Relaxed point defects in Sb3AsS6 (Pmc21)

Each is one defect in a periodic cell, named by the atoms that it adds and removes. Nearby atoms may have rearranged, and its site needn't be the most stable one. Unless it was free, the lattice is the bulk crystal's, which may come from another functional.

Ga in place of one As atom (As5GaS36Sb18, charge -2), relaxed in r2SCAN+rVV10:
60
Lattice="0 -11.0605 0 -11.2973 0 0 0 0 -11.5285" pbc="T T T"
Sb -3.762 -10.244 -11.48
S -7.512 -4.175 -11.368
S -0.023 -4.183 -11.363
S -3.762 -4.135 -11.353
S -9.403 -8.9 -10.441
S -5.653 -8.875 -10.431
S -1.868 -8.886 -10.436
Sb -9.402 -2.444 -10.256
Sb -5.654 -2.468 -10.238
Sb -1.852 -2.46 -10.241
S -11.277 -0.664 -9.561
S -7.536 -0.667 -9.557
S -3.771 -0.666 -9.487
S -9.401 -6.084 -8.562
S -5.644 -6.089 -8.58
S -1.848 -6.086 -8.582
Sb -7.494 -7.901 -7.88
Sb -0.002 -7.897 -7.882
Sb -3.752 -7.928 -7.849
S -11.272 -3.475 -7.569
S -7.519 -3.49 -7.557
S -3.74 -3.504 -7.578
S -5.628 -9.584 -6.769
S -1.9 -9.593 -6.766
S -9.404 -9.576 -6.74
As -5.581 -4.776 -6.729
As -1.857 -4.75 -6.744
As -9.37 -4.736 -6.73
Sb -7.536 -0.892 -5.852
Sb -0.034 -0.886 -5.861
Sb -3.785 -0.876 -5.776
S -3.767 -6.765 -5.678
S -11.292 -6.839 -5.634
S -7.533 -6.829 -5.636
S -5.681 -2.159 -4.72
S -1.891 -2.153 -4.724
S -9.439 -2.096 -4.748
Sb -9.408 -8.541 -4.487
Sb -5.675 -8.585 -4.43
Sb -1.848 -8.589 -4.436
S -7.525 -10.355 -3.864
S -0.012 -10.353 -3.866
S -3.774 -10.389 -3.791
S -1.919 -4.956 -2.806
S -9.42 -4.901 -2.834
S -5.625 -4.936 -2.809
Sb -11.248 -3.265 -2.131
Sb -7.608 -3.257 -2.133
Sb -3.78 -3.096 -2.044
S -7.254 -7.714 -1.922
S -0.312 -7.732 -1.909
S -3.792 -7.646 -1.887
As -1.931 -6.461 -1.052
As -5.632 -6.449 -1.056
S -9.416 -1.456 -0.994
S -5.633 -1.375 -0.926
S -1.896 -1.356 -0.922
Ga -9.421 -6.376 -0.631
Sb -7.51 -10.141 -0.013
Sb -0.007 -10.143 -0.028

Ga in place of one As atom (As5GaS36Sb18), loosely relaxed in r2SCAN+rVV10:
60
Lattice="0 -11.0605 0 -11.2973 0 0 0 0 -11.5285" pbc="T T T"
Sb -7.51 -10.172 -11.475
Sb -11.259 -10.139 -11.509
S -3.776 -4.264 -11.37
S -0.053 -4.214 -11.429
S -1.901 -9.008 -10.359
S -9.37 -8.93 -10.369
S -5.642 -8.88 -10.399
Sb -1.875 -2.584 -10.261
Sb -9.459 -2.501 -10.259
Sb -5.617 -2.414 -10.143
S -11.266 -0.766 -9.579
S -7.53 -0.725 -9.518
S -3.833 -0.741 -9.544
S -1.858 -6.052 -8.578
S -9.393 -6.061 -8.55
S -5.632 -6.061 -8.54
Sb -11.27 -7.864 -7.849
Sb -7.497 -7.861 -7.843
Sb -3.746 -7.869 -7.836
S -11.256 -3.453 -7.548
S -7.5 -3.467 -7.514
S -3.76 -3.458 -7.527
S -9.409 -9.566 -6.718
S -5.62 -9.548 -6.733
S -1.873 -9.547 -6.708
As -9.396 -4.728 -6.704
As -5.629 -4.729 -6.693
As -1.849 -4.728 -6.738
Sb -7.516 -0.868 -5.796
Sb -0.032 -0.837 -5.772
Sb -3.773 -0.894 -5.743
S -11.29 -6.779 -5.638
S -7.523 -6.799 -5.614
S -3.739 -6.776 -5.622
S -1.888 -2.15 -4.662
S -9.423 -2.077 -4.717
S -5.662 -2.138 -4.645
Sb -9.412 -8.568 -4.452
Sb -5.646 -8.554 -4.457
Sb -1.895 -8.542 -4.442
S -7.521 -10.325 -3.825
S -3.755 -10.332 -3.787
S -0.007 -10.323 -3.783
S -9.521 -4.868 -3.109
S -5.626 -5.031 -2.821
S -1.875 -4.99 -2.779
Sb -7.639 -3.327 -2.188
Sb -0.067 -3.114 -2.142
Sb -3.852 -3.159 -2.044
S -7.415 -7.692 -1.799
S -3.723 -7.623 -1.733
S -11.165 -7.503 -1.451
Ga -9.19 -6.266 -1.357
As -5.62 -6.391 -0.972
S -9.396 -1.508 -0.992
As -1.84 -6.226 -0.888
S -5.741 -1.595 -0.936
S -1.937 -1.442 -0.935
S -7.891 -4.672 -0.079
Sb -3.786 -10.149 -0.006

Ga in place of one As atom (As5GaS36Sb18, charge -4), relaxed in r2SCAN+rVV10:
60
Lattice="0 -11.0605 0 -11.2973 0 0 0 0 -11.5285" pbc="T T T"
Sb -3.787 -10.313 -11.503
S -7.52 -4.179 -11.361
S -0.045 -4.242 -11.395
S -3.755 -4.127 -11.355
S -9.373 -8.918 -10.438
S -5.656 -8.943 -10.44
S -1.89 -8.908 -10.433
Sb -1.842 -2.455 -10.275
Sb -9.414 -2.43 -10.277
Sb -5.652 -2.53 -10.153
S -7.564 -0.692 -9.549
S -3.758 -0.7 -9.477
S -11.277 -0.633 -9.526
S -5.639 -6.058 -8.739
S -9.462 -6.151 -8.464
S -1.806 -6.17 -8.465
Sb -0.001 -8.011 -7.842
Sb -3.798 -7.87 -7.808
Sb -7.472 -7.813 -7.834
S -3.298 -3.407 -7.68
S -8.041 -3.327 -7.687
S -0.026 -3.499 -7.568
As -5.596 -4.136 -7.414
S -1.934 -9.668 -6.746
S -9.359 -9.634 -6.697
S -5.647 -9.644 -6.749
As -1.776 -4.709 -6.666
As -9.518 -4.638 -6.69
Sb -7.559 -0.899 -5.838
Sb -3.786 -0.899 -5.798
Sb -0.037 -0.867 -5.788
S -0.001 -7.009 -5.567
S -7.499 -6.873 -5.555
S -3.806 -6.854 -5.599
S -5.677 -2.265 -4.848
S -1.882 -2.188 -4.701
S -9.445 -2.13 -4.707
Sb -9.388 -8.569 -4.452
Sb -5.68 -8.624 -4.435
Sb -1.91 -8.62 -4.445
S -3.789 -10.473 -3.786
S -7.523 -10.425 -3.822
S -0.022 -10.388 -3.822
S -1.922 -4.999 -2.814
S -9.418 -4.926 -2.829
S -5.633 -4.93 -2.772
Sb -11.268 -3.335 -2.151
Sb -7.618 -3.219 -2.116
Sb -3.835 -3.026 -2.027
S -0.295 -7.758 -1.874
S -7.273 -7.709 -1.896
S -3.8 -7.669 -1.886
As -5.635 -6.458 -1.04
As -1.931 -6.48 -1.05
S -9.435 -1.44 -1.049
S -5.633 -1.326 -1.045
S -1.891 -1.323 -0.968
Ga -9.43 -6.377 -0.614
Sb -7.507 -10.19 -0.028
Sb -0.01 -10.125 -0.009

Ga in place of one As atom (As5GaS36Sb18, charge -1, atomic moments summing to 0.6 μB), relaxed in r2SCAN+rVV10:
60
Lattice="0 -11.0605 0 -11.2973 0 0 0 0 -11.5285" pbc="T T T"
Sb -3.76 -10.216 -11.502
S -11.276 -4.251 -11.401
S -7.568 -4.262 -11.408
S -3.772 -4.156 -11.349
S -9.406 -8.806 -10.502
S -5.632 -8.89 -10.427
S -1.887 -8.898 -10.427
Sb -9.409 -2.464 -10.249
Sb -5.658 -2.482 -10.238
Sb -1.863 -2.482 -10.241
S -11.269 -0.668 -9.562
S -7.554 -0.666 -9.557
S -3.772 -0.711 -9.522
S -9.398 -6.076 -8.554
S -5.642 -6.077 -8.581
S -1.851 -6.075 -8.581
Sb -11.283 -7.884 -7.879
Sb -7.506 -7.888 -7.875
Sb -3.745 -7.905 -7.86
S -11.261 -3.47 -7.556
S -3.739 -3.497 -7.558
S -7.526 -3.476 -7.549
S -5.622 -9.581 -6.76
S -1.892 -9.581 -6.759
S -9.403 -9.581 -6.742
As -5.596 -4.773 -6.728
As -1.86 -4.758 -6.734
As -9.38 -4.72 -6.721
Sb -7.533 -0.908 -5.824
Sb -3.781 -0.904 -5.779
Sb -0.033 -0.905 -5.823
S -3.762 -6.774 -5.668
S -11.296 -6.835 -5.635
S -7.523 -6.832 -5.636
S -5.67 -2.168 -4.699
S -1.897 -2.168 -4.697
S -9.436 -2.114 -4.714
Sb -9.404 -8.566 -4.481
Sb -5.647 -8.596 -4.465
Sb -1.862 -8.593 -4.467
S -7.521 -10.352 -3.846
S -3.768 -10.381 -3.81
S -0.012 -10.349 -3.843
S -9.428 -4.909 -2.864
S -5.625 -4.956 -2.803
S -1.922 -4.968 -2.795
Sb -11.285 -3.224 -2.114
Sb -7.583 -3.226 -2.117
Sb -3.781 -3.123 -2.056
S -7.387 -7.63 -1.827
S -3.791 -7.64 -1.844
S -0.171 -7.631 -1.803
Ga -9.405 -6.395 -1.013
As -5.643 -6.392 -1.01
As -1.914 -6.401 -0.999
S -9.419 -1.464 -0.986
S -5.661 -1.423 -0.94
S -1.881 -1.413 -0.937
Sb -7.513 -10.137 -0.002
Sb -0.001 -10.134 -0.009
